Relaxed structures from a DFT study of N on C's site next to a vacancy of Si in SiC (P63mc)

They can include metastable forms and reference structures, such as a clean host or a free molecule. Learned potentials proposed many of the starting structures, and made any amorphous part.

A periodic cell (C199NSi199, charge -1, net moment 2 μB), relaxed in DD-r2SCAN (15.1% exact exchange):
399
Lattice="15.3472 0 0 -7.6736 13.2911 0 0 0 20.0951" pbc="T T T"
Si -0.001 0.002 -0.001
Si 3.068 0.001 -0.001
Si 6.138 0.001 -0.001
Si 9.208 0 -0.001
Si 12.278 0.002 0.001
Si -1.535 2.659 -0.001
Si 1.533 2.659 -0.001
Si 4.603 2.659 -0.001
Si 7.673 2.659 0
Si 10.744 2.659 0.001
Si -3.069 5.316 -0.001
Si -0.001 5.316 -0.001
Si 3.069 5.317 -0.001
Si 6.138 5.317 -0.001
Si 9.208 5.317 0
Si -4.604 7.975 -0.001
Si -1.535 7.974 -0.001
Si 1.534 7.974 -0.001
Si 4.604 7.975 -0.001
Si 7.673 7.975 0
Si -6.14 10.634 -0.001
Si -3.07 10.633 -0.002
Si 0 10.633 -0.001
Si 3.069 10.633 0
Si 6.139 10.634 0
C 0 0.002 1.885
C 3.07 0.001 1.883
C 6.139 0.001 1.883
C 9.208 0.001 1.883
C 12.279 0.003 1.886
C -1.533 2.66 1.884
C 1.535 2.66 1.884
C 4.605 2.659 1.884
C 7.674 2.659 1.884
C 10.745 2.659 1.886
C -3.068 5.317 1.885
C 0.001 5.317 1.884
C 3.07 5.318 1.884
C 6.14 5.317 1.884
C 9.209 5.317 1.884
C -4.604 7.976 1.883
C -1.534 7.975 1.883
C 1.535 7.976 1.884
C 4.605 7.976 1.884
C 7.674 7.976 1.884
C -6.139 10.634 1.883
C -3.069 10.634 1.883
C 0 10.634 1.883
C 3.07 10.634 1.884
C 6.139 10.634 1.884
Si 0 1.775 2.517
Si 3.069 1.774 2.514
Si 6.14 1.773 2.513
Si 9.21 1.773 2.513
Si 12.282 1.776 2.52
Si -1.533 4.43 2.517
Si 1.536 4.432 2.514
Si 4.605 4.432 2.513
Si 7.675 4.431 2.514
Si 10.744 4.431 2.515
Si -3.069 7.089 2.513
Si 0.001 7.089 2.514
Si 3.07 7.09 2.513
Si 6.14 7.09 2.513
Si 9.209 7.089 2.514
Si -4.604 9.748 2.513
Si -1.535 9.747 2.513
Si 1.535 9.748 2.513
Si 4.605 9.749 2.514
Si 7.674 9.748 2.514
Si -6.138 12.406 2.513
Si -3.069 12.406 2.513
Si 0 12.406 2.513
Si 3.07 12.407 2.513
Si 6.139 12.407 2.515
C 0.003 1.776 4.407
C 3.071 1.774 4.404
C 6.141 1.773 4.402
C 9.21 1.773 4.401
C 12.287 1.778 4.412
C -1.531 4.432 4.407
C 1.538 4.433 4.404
C 4.607 4.432 4.403
C 7.676 4.431 4.403
C 10.745 4.431 4.402
C -3.068 7.091 4.4
C 0.002 7.09 4.404
C 3.072 7.091 4.402
C 6.141 7.09 4.403
C 9.21 7.089 4.403
C -4.604 9.748 4.402
C -1.534 9.748 4.402
C 1.536 9.749 4.402
C 4.606 9.75 4.403
C 7.674 9.749 4.403
C -6.137 12.406 4.4
C -3.069 12.406 4.402
C 0.001 12.406 4.402
C 3.07 12.408 4.401
C 6.14 12.408 4.402
Si 0.002 0.002 5.026
Si 3.07 0.002 5.025
Si 6.14 0.001 5.025
Si 9.21 0.002 5.026
Si 12.279 0.004 5.028
Si -1.524 2.665 5.05
Si 1.536 2.661 5.03
Si 4.607 2.66 5.025
Si 7.677 2.659 5.026
Si 10.746 2.658 5.028
Si -3.067 5.318 5.026
Si 0.003 5.317 5.03
Si 3.072 5.319 5.026
Si 6.142 5.318 5.026
Si 9.212 5.316 5.028
Si -4.602 7.975 5.025
Si -1.534 7.975 5.025
Si 1.537 7.977 5.025
Si 4.606 7.978 5.026
Si 7.676 7.977 5.026
Si -6.138 10.635 5.025
Si -3.069 10.634 5.025
Si 0.001 10.634 5.025
Si 3.071 10.637 5.026
Si 6.14 10.637 5.028
C 0.003 0.004 6.9
C 3.07 0.003 6.908
C 6.139 0.001 6.907
C 9.208 0 6.908
C 12.276 0.006 6.902
C 1.54 2.663 6.912
C 4.61 2.66 6.906
C 7.677 2.659 6.907
C 10.747 2.655 6.902
C -3.065 5.318 6.9
C 0.006 5.32 6.912
C 3.075 5.32 6.908
C 6.143 5.318 6.908
C 9.213 5.316 6.911
C -4.602 7.975 6.907
C -1.533 7.975 6.908
C 1.539 7.98 6.906
C 4.607 7.979 6.908
C 7.676 7.977 6.909
C -6.138 10.635 6.907
C -3.069 10.634 6.908
C 0 10.634 6.907
C 3.071 10.637 6.907
C 6.14 10.639 6.911
C -1.51 2.673 6.952
Si 1.53 0.891 7.534
Si 4.605 0.888 7.537
Si 7.675 0.887 7.538
Si 10.746 0.889 7.541
Si 3.078 3.548 7.541
Si 6.144 3.545 7.538
Si 9.217 3.541 7.544
Si -1.534 6.197 7.534
Si 1.541 6.209 7.541
Si 4.609 6.206 7.537
Si 7.68 6.203 7.539
Si 10.751 6.2 7.542
Si -3.068 8.86 7.537
Si 0.002 8.861 7.537
Si 3.072 8.866 7.538
Si 6.142 8.867 7.539
Si 9.211 8.863 7.538
Si -4.605 11.522 7.537
Si -1.535 11.52 7.537
Si 1.535 11.521 7.538
Si 4.605 11.529 7.544
Si 7.675 11.528 7.542
Si 13.813 0.892 7.555
Si 12.283 3.543 7.555
Si 0.03 3.562 7.579
N 0.239 3.683 9.318
C 13.802 0.715 9.379
C 1.52 0.918 9.42
C 4.603 0.889 9.426
C 7.668 0.884 9.428
C 10.732 0.88 9.429
C 3.092 3.548 9.428
C 6.141 3.546 9.426
C 9.194 3.538 9.432
C 12.124 3.622 9.379
C -1.515 6.175 9.42
C 1.549 6.222 9.428
C 4.613 6.208 9.426
C 7.679 6.204 9.428
C 10.747 6.213 9.43
C -3.064 8.856 9.426
C 0.001 8.859 9.426
C 3.072 8.863 9.426
C 6.143 8.865 9.428
C 9.212 8.863 9.427
C -4.606 11.527 9.426
C -1.537 11.519 9.426
C 1.529 11.516 9.428
C 4.591 11.511 9.432
C 7.684 11.518 9.43
Si 3.059 0.016 10.044
Si 6.135 0 10.047
Si 1.521 2.699 10.016
Si 4.61 2.662 10.047
Si 7.67 2.657 10.049
Si 0.028 5.285 10.016
Si 3.078 5.322 10.044
Si 6.144 5.318 10.046
Si 9.216 5.312 10.047
Si -4.603 7.976 10.049
Si -1.527 7.958 10.044
Si 1.54 7.979 10.047
Si 4.608 7.98 10.046
Si 7.677 7.977 10.047
Si -6.138 10.635 10.049
Si -3.07 10.633 10.046
Si -0.003 10.631 10.047
Si 3.066 10.631 10.049
Si 6.138 10.643 10.047
Si 1.531 13.289 10.049
Si -0.006 0.018 10.06
Si 12.269 0.009 10.062
Si 10.746 2.648 10.062
Si -3.057 5.303 10.06
C 3.063 0.003 11.928
C 6.134 -0.001 11.932
C 1.517 2.67 11.9
C 4.601 2.659 11.931
C 7.667 2.656 11.935
C 10.73 2.652 11.94
C -3.072 5.319 11.937
C 0.001 5.296 11.9
C 3.07 5.318 11.93
C 6.139 5.317 11.931
C 9.208 5.315 11.933
C -4.604 7.976 11.934
C -1.536 7.969 11.928
C 1.533 7.973 11.931
C 4.604 7.976 11.931
C 7.674 7.976 11.932
C -6.139 10.633 11.934
C -3.072 10.632 11.931
C -0.004 10.63 11.932
C 3.063 10.629 11.935
C 6.137 10.634 11.933
C -7.673 13.288 11.937
C 1.528 13.288 11.934
C 4.592 13.284 11.94
C 13.792 2.647 12.046
Si -0.033 1.784 12.528
Si 3.053 1.78 12.542
Si 12.286 1.778 12.544
Si -1.541 4.397 12.527
Si 1.529 4.427 12.549
Si -0.002 7.072 12.542
Si 6.133 1.772 12.56
Si 9.205 1.771 12.563
Si 4.603 4.431 12.557
Si 7.674 4.429 12.558
Si 10.746 4.424 12.557
Si -3.071 7.082 12.559
Si 3.069 7.088 12.557
Si 6.139 7.089 12.558
Si 9.209 7.087 12.558
Si -4.607 9.746 12.56
Si -1.537 9.742 12.556
Si 1.531 9.743 12.56
Si 4.602 9.749 12.558
Si 7.672 9.749 12.558
Si -6.146 12.408 12.559
Si -3.076 12.407 12.556
Si -0.004 12.403 12.559
Si 3.066 12.404 12.563
Si 6.134 12.412 12.557
C 0.008 1.767 14.447
C 3.063 1.775 14.439
C -1.536 4.441 14.447
C 1.532 4.43 14.444
C 4.603 4.431 14.449
C -0.001 7.083 14.439
C 3.069 7.088 14.449
C 6.138 7.089 14.45
C -1.537 9.744 14.448
C -3.073 12.405 14.448
C 6.134 1.771 14.451
C 9.2 1.769 14.454
C 12.26 1.762 14.459
C 7.672 4.43 14.451
C 10.742 4.428 14.452
C -3.073 7.09 14.45
C 9.207 7.088 14.451
C -4.606 9.746 14.451
C 1.531 9.744 14.451
C 4.602 9.747 14.451
C 7.672 9.747 14.451
C -6.14 12.403 14.45
C -0.005 12.403 14.451
C 3.062 12.4 14.454
C 6.135 12.406 14.452
Si 13.808 2.656 15.043
Si -0.001 0.005 15.066
Si 3.064 0.002 15.064
Si 6.135 -0.001 15.069
Si 12.271 0.002 15.071
Si 1.527 2.655 15.064
Si 4.598 2.658 15.065
Si 7.67 2.657 15.07
Si 10.741 2.653 15.071
Si -3.066 5.314 15.066
Si -0.007 5.312 15.064
Si 3.065 5.315 15.066
Si 6.138 5.316 15.069
Si 9.21 5.314 15.069
Si -4.605 7.974 15.069
Si -1.536 7.97 15.064
Si 1.531 7.971 15.065
Si 4.602 7.975 15.069
Si 7.673 7.975 15.069
Si -6.141 10.634 15.069
Si -3.072 10.632 15.068
Si -0.003 10.631 15.069
Si 3.066 10.632 15.07
Si 6.137 10.636 15.069
Si 1.531 13.29 15.071
C 13.81 2.658 16.946
C 3.067 0.002 16.952
C 6.136 0 16.955
C 9.206 -0.001 16.957
C 15.345 -0.001 16.955
C 1.534 2.659 16.954
C 4.601 2.658 16.952
C 7.671 2.658 16.957
C 10.739 2.659 16.959
C 0 5.316 16.954
C 3.068 5.316 16.953
C 6.137 5.317 16.955
C 9.206 5.316 16.956
C 12.275 5.316 16.955
C -1.535 7.973 16.952
C 1.533 7.973 16.952
C 4.603 7.974 16.955
C 7.672 7.975 16.955
C 10.742 7.974 16.955
C -3.071 10.633 16.954
C -0.002 10.632 16.955
C 3.068 10.631 16.957
C 6.137 10.632 16.956
C 9.207 10.633 16.955
C 4.602 13.288 16.959
Si 1.531 0.888 17.58
Si 4.602 0.887 17.581
Si 7.672 0.886 17.583
Si 10.742 0.886 17.583
Si 13.81 0.889 17.579
Si -0.004 3.542 17.577
Si 3.066 3.544 17.581
Si 6.136 3.544 17.582
Si 9.207 3.544 17.584
Si 12.278 3.542 17.579
Si -1.536 6.2 17.58
Si 1.532 6.201 17.581
Si 4.602 6.202 17.582
Si 7.673 6.202 17.582
Si 10.743 6.201 17.582
Si -3.07 8.86 17.581
Si -0.001 8.859 17.581
Si 3.067 8.86 17.582
Si 6.138 8.861 17.582
Si 9.207 8.861 17.582
Si -4.606 11.52 17.581
Si -1.536 11.519 17.582
Si 1.533 11.518 17.583
Si 4.603 11.519 17.584
Si 7.672 11.521 17.582
C 1.534 0.887 19.473
C 4.603 0.887 19.473
C 7.672 0.887 19.474
C 10.742 0.886 19.475
C 13.812 0.887 19.473
C -0.001 3.545 19.472
C 3.069 3.545 19.473
C 6.138 3.545 19.473
C 9.207 3.545 19.476
C 12.278 3.544 19.473
C -1.535 6.203 19.473
C 1.534 6.203 19.473
C 4.604 6.203 19.473
C 7.673 6.203 19.474
C 10.743 6.203 19.474
C -3.069 8.861 19.473
C 0 8.861 19.473
C 3.069 8.86 19.473
C 6.138 8.861 19.474
C 9.208 8.861 19.474
C -4.605 11.52 19.473
C -1.535 11.519 19.473
C 1.534 11.519 19.474
C 4.604 11.519 19.476
C 7.673 11.52 19.474

A periodic cell (C199NSi199, charge -2, net moment 1 μB), relaxed in DD-r2SCAN (15.1% exact exchange):
399
Lattice="15.3472 0 0 -7.6736 13.2911 0 0 0 20.0951" pbc="T T T"
Si 0.001 0.001 -0.001
Si 3.069 0.001 -0.002
Si 6.137 0.001 -0.001
Si 9.208 0.001 -0.001
Si 12.278 0.001 0
Si -1.535 2.659 0
Si 1.534 2.657 -0.002
Si 4.603 2.657 -0.001
Si 7.673 2.658 0.001
Si 10.742 2.659 0
Si -3.07 5.317 -0.001
Si 0 5.316 -0.001
Si 3.069 5.315 -0.002
Si 6.139 5.316 -0.001
Si 9.208 5.316 0
Si -4.604 7.975 0.001
Si -1.535 7.975 -0.001
Si 1.534 7.974 -0.002
Si 4.604 7.974 -0.002
Si 7.674 7.975 -0.001
Si -6.138 10.634 -0.001
Si -3.07 10.635 -0.001
Si -0.001 10.633 -0.002
Si 3.069 10.634 -0.001
Si 6.139 10.634 -0.001
C -0.001 0.001 1.883
C 3.067 0.001 1.882
C 6.137 0 1.884
C 9.208 0.001 1.883
C 12.277 0.001 1.884
C -1.536 2.659 1.885
C 1.533 2.659 1.884
C 4.603 2.658 1.883
C 7.673 2.659 1.884
C 10.742 2.659 1.884
C -3.07 5.317 1.884
C -0.001 5.317 1.884
C 3.068 5.317 1.882
C 6.139 5.317 1.882
C 9.207 5.317 1.884
C -4.605 7.975 1.884
C -1.535 7.975 1.883
C 1.535 7.975 1.883
C 4.604 7.975 1.883
C 7.673 7.975 1.883
C -6.14 10.634 1.883
C -3.07 10.635 1.884
C 0 10.633 1.881
C 3.069 10.633 1.883
C 6.138 10.634 1.883
Si -0.001 1.773 2.516
Si 3.068 1.771 2.518
Si 6.137 1.772 2.516
Si 9.206 1.773 2.516
Si 12.277 1.773 2.515
Si -1.535 4.431 2.515
Si 1.534 4.43 2.515
Si 4.603 4.431 2.513
Si 7.672 4.43 2.516
Si 10.742 4.431 2.515
Si -3.07 7.09 2.515
Si 0 7.09 2.514
Si 3.069 7.088 2.513
Si 6.139 7.089 2.514
Si 9.208 7.09 2.515
Si -4.605 9.749 2.514
Si -1.535 9.749 2.513
Si 1.534 9.747 2.513
Si 4.604 9.748 2.513
Si 7.673 9.748 2.512
Si -6.139 12.408 2.516
Si -3.074 12.409 2.519
Si -0.001 12.405 2.513
Si 3.068 12.406 2.514
Si 6.139 12.407 2.515
C -0.003 1.774 4.403
C 3.066 1.773 4.404
C 6.137 1.772 4.401
C 9.206 1.773 4.404
C 12.276 1.774 4.403
C -1.536 4.432 4.403
C 1.533 4.431 4.404
C 4.603 4.433 4.397
C 7.672 4.43 4.404
C 10.742 4.432 4.404
C -3.07 7.091 4.403
C 0 7.09 4.402
C 3.069 7.089 4.402
C 6.139 7.089 4.402
C 9.208 7.09 4.403
C -4.605 9.749 4.4
C -1.534 9.748 4.398
C 1.535 9.747 4.401
C 4.604 9.748 4.402
C 7.671 9.747 4.398
C -6.141 12.408 4.403
C -3.078 12.41 4.407
C 0 12.404 4.397
C 3.068 12.406 4.402
C 6.138 12.407 4.403
Si 0.001 0.002 5.032
Si 9.204 0 5.029
Si 12.276 0.001 5.027
Si -1.536 2.659 5.028
Si 1.534 2.657 5.033
Si 4.601 2.66 5.031
Si 7.667 2.656 5.033
Si 10.74 2.659 5.028
Si -3.071 5.319 5.027
Si 0 5.318 5.027
Si 3.07 5.316 5.027
Si 6.137 5.316 5.029
Si 9.206 5.317 5.028
Si -4.605 7.98 5.029
Si -1.535 7.979 5.027
Si 1.535 7.976 5.026
Si 4.605 7.975 5.026
Si 7.673 7.977 5.027
Si -6.141 10.636 5.024
Si -3.068 10.638 5.026
Si 0 10.635 5.027
Si 3.069 10.634 5.026
Si 6.14 10.635 5.026
Si -1.537 13.289 5.032
Si 3.061 0.007 5.053
C -0.003 0.004 6.911
C 3.051 0.017 6.942
C 9.206 0.001 6.907
C 12.275 0.002 6.907
C 1.53 2.66 6.911
C 4.597 2.664 6.892
C 7.668 2.656 6.912
C 10.739 2.66 6.909
C 13.809 2.661 6.909
C -3.072 5.32 6.909
C -0.002 5.32 6.907
C 3.068 5.317 6.907
C 6.138 5.317 6.908
C 9.207 5.318 6.909
C -4.605 7.98 6.911
C -1.535 7.978 6.907
C 1.536 7.975 6.908
C 4.605 7.976 6.908
C 7.674 7.978 6.907
C -6.142 10.636 6.895
C -3.065 10.637 6.895
C 0.003 10.632 6.907
C 3.071 10.634 6.907
C 6.14 10.636 6.908
C -1.534 13.282 6.892
Si 10.738 0.886 7.54
Si 13.809 0.888 7.544
Si -0.002 3.548 7.544
Si 3.073 3.534 7.535
Si 9.2 3.543 7.541
Si 12.274 3.547 7.539
Si -1.535 6.208 7.539
Si 1.536 6.202 7.538
Si 4.604 6.199 7.538
Si 7.67 6.205 7.54
Si 10.74 6.208 7.54
Si -3.069 8.873 7.543
Si 0.001 8.864 7.539
Si 3.071 8.861 7.538
Si 6.141 8.864 7.538
Si 9.208 8.873 7.542
Si -4.6 11.531 7.539
Si -1.537 11.527 7.539
Si 1.534 11.521 7.539
Si 4.605 11.522 7.538
Si 7.681 11.525 7.534
Si 1.517 0.899 7.581
Si 4.616 0.892 7.594
Si 7.659 0.88 7.553
Si 6.125 3.536 7.552
N 1.292 1.022 9.316
C 7.705 0.876 9.435
C 10.749 0.888 9.427
C 13.793 0.889 9.43
C 4.746 0.953 9.361
C 3.056 3.515 9.418
C 9.206 3.548 9.428
C -0.009 3.561 9.429
C 6.14 3.57 9.434
C 12.272 3.551 9.427
C -1.535 6.206 9.427
C 1.536 6.201 9.426
C 4.601 6.2 9.426
C 7.674 6.212 9.428
C 10.741 6.209 9.428
C -3.056 8.856 9.431
C 0.007 8.859 9.427
C 3.073 8.861 9.426
C 6.142 8.87 9.427
C 9.2 8.864 9.43
C -4.595 11.325 9.359
C -1.52 11.519 9.424
C 1.544 11.517 9.427
C 4.607 11.522 9.427
C 7.688 11.552 9.421
Si 0.02 0.043 10.024
Si 6.103 0.023 10.033
Si 9.214 0.003 10.049
Si 12.275 0.005 10.048
Si 1.52 2.619 10.018
Si 4.603 2.594 10.032
Si -1.539 2.663 10.045
Si 7.661 2.651 10.042
Si 10.738 2.66 10.046
Si -3.072 5.322 10.046
Si -0.002 5.318 10.047
Si 3.066 5.291 10.042
Si 6.141 5.316 10.048
Si 9.206 5.319 10.046
Si -4.602 7.988 10.047
Si -1.53 7.976 10.049
Si 1.538 7.972 10.046
Si 4.606 7.973 10.046
Si 7.675 7.979 10.05
Si 0.001 10.639 10.046
Si 3.073 10.633 10.047
Si 6.15 10.65 10.046
Si -6.136 10.655 10.067
Si -3.051 10.651 10.061
C 0.013 0.011 11.907
C 12.279 0 11.933
C 1.533 2.636 11.902
C -1.537 2.66 11.932
C 4.603 2.652 11.928
C 7.672 2.657 11.932
C 10.742 2.659 11.932
C -3.07 5.319 11.932
C 0.002 5.315 11.931
C 3.07 5.308 11.927
C 6.138 5.318 11.934
C 9.207 5.318 11.932
C -4.603 7.978 11.933
C -1.53 7.973 11.934
C 1.538 7.972 11.931
C 4.606 7.974 11.931
C 7.672 7.976 11.935
C -3.062 10.631 11.939
C 0.005 10.631 11.933
C 3.073 10.632 11.932
C 6.143 10.636 11.93
C 9.205 10.633 11.941
C -1.532 13.288 11.931
C 1.54 13.288 11.935
C -4.608 13.274 12.07
Si 3.074 1.709 12.525
Si 6.126 1.761 12.549
Si 1.538 4.407 12.54
Si 4.604 4.409 12.549
Si -6.094 12.429 12.543
Si -3.107 12.43 12.538
Si 6.155 12.415 12.545
Si 0.008 1.767 12.55
Si 9.203 1.771 12.555
Si 12.278 1.773 12.556
Si -1.534 4.429 12.556
Si 7.67 4.426 12.555
Si 10.742 4.431 12.556
Si -3.069 7.093 12.557
Si 0.002 7.086 12.558
Si 3.071 7.08 12.554
Si 6.14 7.085 12.559
Si 9.209 7.092 12.557
Si 1.535 9.747 12.557
Si 4.609 9.748 12.556
Si -4.601 9.76 12.556
Si -1.537 9.753 12.559
Si 7.682 9.752 12.56
Si -0.011 12.411 12.553
Si 3.071 12.406 12.56
C 0.002 1.77 14.448
C 12.277 1.773 14.45
C -1.535 4.43 14.449
C 1.534 4.426 14.44
C 4.606 4.431 14.447
C 7.674 4.429 14.45
C 10.743 4.431 14.45
C 3.071 7.086 14.448
C 4.606 9.746 14.449
C 6.139 12.407 14.443
C 3.068 1.793 14.455
C 6.138 1.77 14.452
C 9.208 1.772 14.45
C -3.069 7.089 14.451
C 0.002 7.086 14.451
C 6.139 7.088 14.452
C 9.209 7.089 14.451
C -4.604 9.75 14.453
C -1.53 9.742 14.453
C 1.538 9.745 14.45
C 7.671 9.742 14.453
C -6.165 12.391 14.466
C -3.047 12.392 14.464
C 0.006 12.403 14.451
C 3.072 12.404 14.452
Si -4.604 13.289 15.022
Si 12.281 -0.001 15.064
Si -1.53 2.655 15.065
Si 1.544 2.654 15.065
Si 4.597 2.655 15.064
Si 7.667 2.654 15.065
Si 10.742 2.657 15.067
Si -3.069 5.317 15.067
Si 0.004 5.312 15.063
Si 3.07 5.309 15.06
Si 6.137 5.313 15.065
Si 9.207 5.316 15.067
Si -4.604 7.981 15.067
Si -1.533 7.975 15.068
Si 1.537 7.973 15.066
Si 4.605 7.973 15.066
Si 7.673 7.975 15.068
Si -6.143 10.639 15.071
Si -3.064 10.64 15.07
Si 0.001 10.634 15.067
Si 3.071 10.632 15.067
Si 6.142 10.635 15.064
Si -7.67 13.285 15.07
Si -1.537 13.284 15.068
Si 1.534 13.289 15.067
C 3.069 -0.001 16.942
C 6.143 0.001 16.96
C 9.209 0 16.956
C 12.279 0.001 16.954
C 15.343 0.003 16.96
C -1.536 2.659 16.954
C 1.531 2.659 16.957
C 4.607 2.659 16.958
C 7.674 2.658 16.956
C 10.743 2.659 16.955
C -3.069 5.316 16.955
C 0.001 5.315 16.952
C 3.069 5.314 16.951
C 6.139 5.315 16.955
C 9.208 5.316 16.955
C -4.604 7.973 16.956
C -1.534 7.973 16.956
C 1.535 7.974 16.954
C 4.604 7.974 16.954
C 7.674 7.974 16.956
C -3.069 10.628 16.961
C 0.001 10.632 16.956
C 3.07 10.632 16.955
C 6.139 10.634 16.954
C 9.208 10.628 16.961
Si 1.539 0.883 17.575
Si 4.6 0.883 17.575
Si 7.672 0.886 17.583
Si 10.743 0.886 17.581
Si 13.814 0.887 17.583
Si 0.001 3.542 17.582
Si 3.069 3.54 17.579
Si 6.138 3.542 17.582
Si 9.207 3.544 17.581
Si 12.278 3.544 17.581
Si -1.533 6.202 17.58
Si 1.535 6.2 17.579
Si 4.603 6.2 17.579
Si 7.673 6.202 17.581
Si 10.743 6.203 17.581
Si -3.07 8.862 17.584
Si 0 8.861 17.581
Si 3.07 8.86 17.581
Si 6.14 8.861 17.58
Si 9.209 8.861 17.584
Si -4.604 11.523 17.576
Si -1.536 11.52 17.581
Si 1.534 11.519 17.581
Si 4.605 11.52 17.581
Si 7.676 11.521 17.581
C 1.535 0.886 19.472
C 4.603 0.886 19.472
C 7.674 0.887 19.476
C 10.743 0.887 19.473
C 13.811 0.888 19.476
C -0.002 3.545 19.475
C 3.069 3.544 19.473
C 6.139 3.544 19.475
C 9.208 3.545 19.474
C 12.277 3.545 19.474
C -1.535 6.202 19.473
C 1.534 6.202 19.472
C 4.603 6.202 19.472
C 7.673 6.202 19.473
C 10.743 6.202 19.474
C -3.07 8.86 19.476
C 0 8.86 19.473
C 3.069 8.861 19.473
C 6.139 8.861 19.473
C 9.208 8.86 19.476
C -4.604 11.52 19.473
C -1.534 11.519 19.475
C 1.535 11.519 19.473
C 4.604 11.52 19.473
C 7.673 11.519 19.474
